Relaxed surfaces of Sr2PdIn3 (Cm)

Miller indices refer to the conventional cell with roughly a = 11.5 Å, b = 4.9 Å, c = 7.9 Å, beta = 130.1°. A slab's termination, or an adsorbate's site, needn't be the most stable one. Unless it was free, the lattice is the bulk crystal's, which may come from another functional.

A (20-1) slab (9 In, 3 Pd and 6 Sr atoms), relaxed in r2SCAN with the first 6 atoms held:
18
Lattice="4.8368 0 0 -2.4184 6.064 0 0 0 30.2374" pbc="T T F"
Sr 0 3.101 13.361
In 2.418 5.497 13.735
In 2.418 0.894 14.604
Pd 2.418 3.454 15.712
In 0 4.566 16.519
Sr 0 1.056 16.876
Sr 2.418 2.582 7.821
In 0 4.929 8.14
In 0 0.333 8.876
Pd 0 2.889 10.065
In 2.418 4.062 10.898
Sr 2.418 0.582 11.216
Sr 2.418 3.582 18.971
In 0 6.005 19.444
In 0 1.448 20.307
Pd 0 3.993 21.372
In 2.418 5.095 22.115
Sr 2.418 1.627 22.602

A (001) slab (9 In, 3 Pd and 6 Sr atoms), relaxed in r2SCAN with the first 6 atoms held:
18
Lattice="4.8368 0 0 -2.4184 5.6864 0 0 0 31.1983" pbc="T T F"
In 0 2.27 13.737
Sr 2.418 4.548 13.79
In 2.418 1.268 15.111
In 0 3.953 16.299
Pd 2.418 3.046 17.33
Sr 0 0.672 17.461
Sr 0 4.999 7.803
In 2.418 2.717 7.862
In 0 1.686 9.057
In 2.418 4.522 10.31
Pd 0 3.569 11.251
Sr 2.418 1.212 11.44
In 2.418 1.729 19.808
Sr 0 3.977 19.831
In 0 0.609 21.027
In 2.418 3.648 22.491
Pd 0 2.636 22.831
Sr 2.418 0.413 23.468

A (40-3) slab (15 In, 5 Pd and 10 Sr atoms), relaxed in r2SCAN with the first 15 atoms held:
30
Lattice="4.8368 0 0 -2.4184 13.869 0 0 0 29.345" pbc="T T F"
In 0 2.821 12.014
In 2.418 4.51 12.21
Pd 2.418 7.3 12.178
In 0 8.644 12.46
Sr 2.418 0.482 12.651
Sr 0 5.585 14.219
In 0 11.155 14.489
Pd 0 1.764 14.653
In 2.418 12.844 14.686
In 2.418 3.108 14.936
Sr 2.418 8.816 15.126
Sr 2.418 0.049 16.694
In 2.418 5.619 16.964
Pd 0 10.097 17.128
In 0 7.308 17.161
Sr 2.418 11.763 8.045
In 2.418 8.359 9.575
In 0 10.007 9.639
Pd 0 12.79 9.883
In 0 0.377 10.195
Sr 0 6.068 10.241
Sr 2.418 11.088 11.794
Sr 0 3.197 17.531
In 2.418 11.449 17.496
Sr 2.418 8.432 19.192
In 0 0.081 19.299
Pd 2.418 4.49 19.575
In 2.418 1.664 19.696
In 0 5.904 19.734
Sr 0 3.082 21.438

A (11-2) slab (15 In, 5 Pd and 10 Sr atoms), relaxed in r2SCAN with the first 8 atoms held:
30
Lattice="6.1793 0 0 2.3164 9.1675 0 0 0 28.6178" pbc="T T F"
In 1.666 1.437 12.124
Pd 3.326 5.25 13.562
Sr 5.132 8.294 14.216
In 5.976 0.962 14.366
In 3.214 2.628 14.486
Sr 6.374 4.36 14.514
In 2.089 7.255 15.055
Pd 1.433 1.9 16.494
Pd 4.825 2.821 8.368
Sr 6.471 5.992 8.375
In 3.564 7.789 8.503
Sr 1.78 1.93 8.561
In 4.866 0.194 8.781
In 3.444 4.979 9.165
Pd 5.244 8.632 10.592
Sr 4.706 2.578 11.321
In 1.632 4.323 11.39
In 5.088 6.032 11.574
Sr 2.074 7.676 11.663
Sr 3.272 4.912 17.101
In 6.418 6.764 17.344
Sr 4.483 0.997 17.42
In 3.663 8.438 17.442
In 6.387 3.866 18.036
Pd 8.092 7.683 19.412
Sr 1.331 1.562 20.238
In 4.417 3.262 20.213
In 1.835 5.103 20.301
Sr 4.904 6.716 20.473
In 4.413 0.329 20.875
